Relaxed crystal structures

KSc8Se6S6 (P-3m1), relaxed in r2SCAN:
{"group": "P-3m1", "cell": {"a": 7.554, "c": 11.224}, "sites": [["K", "1b", 0, 0, 0.5], ["Sc", "6i", 0.1688, 0.8312, 0.1462], ["Sc", "2d", "1/3", "2/3", 0.8552], ["S", "1a", 0, 0, 0], ["S", "3e", 0.5, 0, 0], ["Se", "6i", 0.8329, 0.1671, 0.2734], ["S", "2d", "1/3", "2/3", 0.2562]]}

Sc8InSe6S6 (P-3m1), relaxed in r2SCAN:
{"group": "P-3m1", "cell": {"a": 7.544, "c": 10.747}, "sites": [["In", "1b", 0, 0, 0.5], ["Sc", "6i", 0.1688, 0.8312, 0.1522], ["Sc", "2d", "1/3", "2/3", 0.8486], ["S", "1a", 0, 0, 0], ["S", "3e", 0.5, 0, 0], ["Se", "6i", 0.8335, 0.1665, 0.2866], ["S", "2d", "1/3", "2/3", 0.2672]]}

TlSc8Se3S9 (P-3m1), relaxed in r2SCAN:
{"group": "P-3m1", "cell": {"a": 7.496, "c": 10.721}, "sites": [["Tl", "1b", 0, 0, 0.5], ["Sc", "6i", 0.1683, 0.8317, 0.1576], ["Sc", "2d", "1/3", "2/3", 0.8445], ["Se", "1a", 0, 0, 0], ["S", "3e", 0.5, 0, 0], ["S", "6i", 0.833, 0.167, 0.2734], ["Se", "2d", "1/3", "2/3", 0.2953]]}

Sc8InSe3S9 (P-3m1), relaxed in r2SCAN:
{"group": "P-3m1", "cell": {"a": 7.489, "c": 10.515}, "sites": [["In", "1b", 0, 0, 0.5], ["Sc", "6i", 0.1685, 0.8315, 0.1602], ["Sc", "2d", "1/3", "2/3", 0.8405], ["Se", "1a", 0, 0, 0], ["S", "3e", 0.5, 0, 0], ["S", "6i", 0.8337, 0.1663, 0.2794], ["Se", "2d", "1/3", "2/3", 0.3007]]}

Sc8InSeS11 (P-3m1), relaxed in r2SCAN:
{"group": "P-3m1", "cell": {"a": 7.455, "c": 10.556}, "sites": [["In", "1b", 0, 0, 0.5], ["Sc", "6i", 0.1696, 0.8304, 0.1604], ["Sc", "2d", "1/3", "2/3", 0.841], ["Se", "1a", 0, 0, 0], ["S", "3e", 0.5, 0, 0], ["S", "6i", 0.8339, 0.1661, 0.28], ["S", "2d", "1/3", "2/3", 0.2822]]}

Sc6InHf2As3S9 (P-3m1), relaxed in r2SCAN:
{"group": "P-3m1", "cell": {"a": 7.509, "c": 10.613}, "sites": [["In", "1b", 0, 0, 0.5], ["Sc", "6i", 0.1689, 0.8311, 0.1595], ["Hf", "2d", "1/3", "2/3", 0.8411], ["S", "1a", 0, 0, 0], ["As", "3e", 0.5, 0, 0], ["S", "6i", 0.8318, 0.1682, 0.2811], ["S", "2d", "1/3", "2/3", 0.2802]]}

TlY2Sc6Se3S9 (P-3m1), relaxed in r2SCAN:
{"group": "P-3m1", "cell": {"a": 7.652, "c": 10.859}, "sites": [["Tl", "1b", 0, 0, 0.5], ["Sc", "6i", 0.1668, 0.8332, 0.1559], ["Y", "2d", "1/3", "2/3", 0.8381], ["Se", "1a", 0, 0, 0], ["S", "3e", 0.5, 0, 0], ["S", "6i", 0.8424, 0.1576, 0.2747], ["Se", "2d", "1/3", "2/3", 0.2852]]}

Sc6InSe2S7 (C2/m), relaxed in r2SCAN:
{"group": "C2/m", "cell": {"a": 6.462, "b": 11.186, "c": 10.596, "beta": 87.54}, "sites": [["In", "2c", 0, 0, 0.5], ["S", "2a", 0, 0, 0], ["S", "4g", 0, 0.3342, 0], ["Sc", "4i", 0.3202, 0, 0.1533], ["Sc", "8j", 0.8239, 0.1683, 0.1551], ["Se", "4i", 0.6465, 0, 0.2946], ["S", "8j", 0.1466, 0.1655, 0.2764]]}

TlSc8Se3S9 (Pm), relaxed in r2SCAN:
{"group": "Pm", "cell": {"a": 6.496, "b": 3.742, "c": 19.842, "beta": 91.99}, "sites": [["Tl", "1a", 0.0097, 0, 0.501], ["Sc", "1a", 0.007, 0, 0.0039], ["Sc", "1b", 0.4913, 0.5, -0.0041], ["Sc", "1a", 0.6732, 0, 0.152], ["Sc", "1b", 0.8265, 0.5, 0.8479], ["Sc", "1a", 0.3329, 0, 0.301], ["Sc", "1b", 0.8379, 0.5, 0.3059], ["Sc", "1a", 0.6528, 0, 0.6936], ["Sc", "1b", 0.1682, 0.5, 0.6976], ["S", "1a", 0.3509, 0, 0.07], ["S", "1b", 0.8259, 0.5, 0.0748], ["S", "1a", 0.6726, 0, 0.9247], ["S", "1b", 0.1478, 0.5, 0.9294], ["S", "1a", -0.0125, 0, 0.2286], ["S", "1b", 0.5053, 0.5, 0.2232], ["S", "1a", -0.0114, 0, 0.7757], ["S", "1b", 0.5108, 0.5, 0.7712], ["Se", "1a", 0.6671, 0, 0.3796], ["Se", "1b", 0.1844, 0.5, 0.3782], ["S", "1a", 0.3136, 0, 0.6306], ["Se", "1b", 0.8264, 0.5, 0.6193]]}

TlSc8Se3S9 (Cm), relaxed in r2SCAN:
{"group": "Cm", "cell": {"a": 6.47, "b": 11.21, "c": 13.995, "beta": 98.91}, "sites": [["Tl", "2a", 0.464, 0, 0.5022], ["Sc", "4b", 0, 0.3331, 0.0001], ["Sc", "2a", 0.7447, 0, 0.225], ["Sc", "4b", 0.2397, 0.1644, 0.224], ["Sc", "2a", 0.261, 0, 0.776], ["Sc", "4b", 0.7562, 0.1679, 0.7748], ["S", "2a", 0.3802, 0, 0.1086], ["S", "4b", 0.864, 0.1719, 0.1086], ["S", "2a", 0.6235, 0, 0.892], ["S", "4b", 0.1339, 0.1704, 0.8918], ["S", "2a", 0.1056, 0, 0.3168], ["Se", "4b", 0.1107, 0.3326, 0.331], ["Se", "2a", 0.8901, 0, 0.6688], ["S", "4b", 0.8934, 0.3337, 0.6823]]}

Sc8InSe6S6 (C2/m), relaxed in r2SCAN:
{"group": "C2/m", "cell": {"a": 6.521, "b": 11.297, "c": 13.823, "beta": 99.09}, "sites": [["In", "2d", 0.5, 0, 0.5], ["Sc", "4g", 0, 0.3326, 0], ["Sc", "4i", 0.7418, 0, 0.2254], ["Sc", "8j", 0.2411, 0.1657, 0.2253], ["S", "4i", 0.3798, 0, 0.1091], ["S", "8j", 0.8648, 0.1716, 0.1093], ["Se", "4i", 0.1107, 0, 0.3329], ["Se", "8j", 0.1107, 0.3331, 0.3328]]}

Sc8InSe6S6 (Pm), relaxed in r2SCAN:
{"group": "Pm", "cell": {"a": 6.565, "b": 3.76, "c": 19.754, "beta": 90.78}, "sites": [["In", "1a", -0.0061, 0, 0.5003], ["Sc", "1a", 0.001, 0, 0.0033], ["Sc", "1b", 0.4995, 0.5, 0.9971], ["Sc", "1a", 0.6847, 0, 0.1568], ["Sc", "1b", 0.8158, 0.5, 0.8441], ["Sc", "1a", 0.3356, 0, 0.3054], ["Sc", "1b", 0.8403, 0.5, 0.31], ["Sc", "1a", 0.6558, 0, 0.6904], ["Sc", "1b", 0.1647, 0.5, 0.6949], ["Se", "1a", 0.342, 0, 0.0775], ["S", "1b", 0.8255, 0.5, 0.0758], ["S", "1a", 0.6745, 0, 0.9246], ["Se", "1b", 0.1582, 0.5, 0.9226], ["S", "1a", 0.9932, 0, 0.2326], ["S", "1b", 0.5151, 0.5, 0.2284], ["S", "1a", 0.9818, 0, 0.7715], ["S", "1b", 0.5073, 0.5, 0.7675], ["Se", "1a", 0.6653, 0, 0.3839], ["Se", "1b", 0.1805, 0.5, 0.3826], ["Se", "1a", 0.319, 0, 0.6183], ["Se", "1b", 0.8325, 0.5, 0.6159]]}

Sc8InSe6S6 (C2/m), relaxed in r2SCAN:
{"group": "C2/m", "cell": {"a": 12.62, "b": 11.418, "c": 6.569, "beta": 98.2}, "sites": [["In", "2a", 0, 0, 0], ["Sc", "4g", 0, 0.3366, 0], ["Sc", "4i", 0.2479, 0, 0.7564], ["Sc", "8j", 0.2461, 0.3337, 0.7446], ["Se", "4i", 0.1339, 0, 0.3871], ["Se", "8j", 0.1246, 0.3341, 0.3709], ["S", "4i", 0.6274, 0, 0.8888], ["S", "8j", 0.6331, 0.3247, 0.8974]]}
